Relaxed crystal structures

KHS (P21/m), relaxed in r2SCAN+rVV10:
{"group": "P2_1/m", "cell": {"a": 4.283, "b": 4.907, "c": 6.523, "beta": 101.25}, "sites": [["K", "2e", 0.2375, 0.25, 0.2625], ["H", "2e", 0.5356, 0.25, 0.8958], ["S", "2e", 0.2568, 0.25, 0.7584]]}

KH (Fm-3m), relaxed in r2SCAN+rVV10:
{"group": "Fm-3m", "cell": {"a": 5.619}, "sites": [["K", "4a", 0, 0, 0], ["H", "4b", 0.5, 0.5, 0.5]]}

K2MgH4 (I4/mmm), relaxed in r2SCAN+rVV10:
{"group": "I4/mmm", "cell": {"a": 3.99, "c": 13.446}, "sites": [["K", "4e", 0, 0, 0.3554], ["Mg", "2a", 0, 0, 0], ["H", "4c", 0, 0.5, 0], ["H", "4e", 0, 0, 0.1487]]}

KNH2 (P21/m), relaxed in r2SCAN+rVV10:
{"group": "P2_1/m", "cell": {"a": 4.508, "b": 3.709, "c": 6.101, "beta": 95.48}, "sites": [["K", "2e", 0.2229, 0.25, 0.3089], ["N", "2e", 0.275, 0.25, 0.7665], ["H", "4f", 0.3027, 0.0377, 0.8739]]}

KNaH2 (R-3m), relaxed in r2SCAN+rVV10:
{"group": "R-3m", "cell": {"a": 3.657, "c": 18.297}, "sites": [["Na", "3a", 0, 0, 0], ["K", "3b", 0, 0, 0.5], ["H", "6c", 0, 0, 0.2602]]}

K3NaH4 (R-3m), relaxed in r2SCAN+rVV10:
{"group": "R-3m", "cell": {"a": 3.817, "c": 37.854}, "sites": [["Na", "3a", 0, 0, 0], ["K", "3b", 0, 0, 0.5], ["K", "6c", 0, 0, 0.2543], ["H", "6c", 0, 0, 0.1228], ["H", "6c", 0, 0, 0.3682]]}

K2NaH3 (P-3m1), relaxed in r2SCAN+rVV10:
{"group": "P-3m1", "cell": {"a": 3.763, "c": 9.366}, "sites": [["Na", "1a", 0, 0, 0], ["K", "2d", "1/3", "2/3", 0.6784], ["H", "2d", "1/3", "2/3", 0.1416], ["H", "1b", 0, 0, 0.5]]}

KH (P63/mmc), relaxed in r2SCAN+rVV10:
{"group": "P6_3/mmc", "cell": {"a": 3.866, "c": 6.821}, "sites": [["K", "2a", 0, 0, 0], ["H", "2c", "1/3", "2/3", 0.25]]}

K2NaAlH6 (Fm-3m), relaxed in r2SCAN+rVV10:
{"group": "Fm-3m", "cell": {"a": 7.999}, "sites": [["K", "8c", 0.25, 0.25, 0.25], ["Na", "4b", 0.5, 0.5, 0.5], ["Al", "4a", 0, 0, 0], ["H", "24e", 0.2203, 0, 0]]}

KH (Pm-3m), relaxed in r2SCAN+rVV10:
{"group": "Pm-3m", "cell": {"a": 3.337}, "sites": [["K", "1a", 0, 0, 0], ["H", "1b", 0.5, 0.5, 0.5]]}
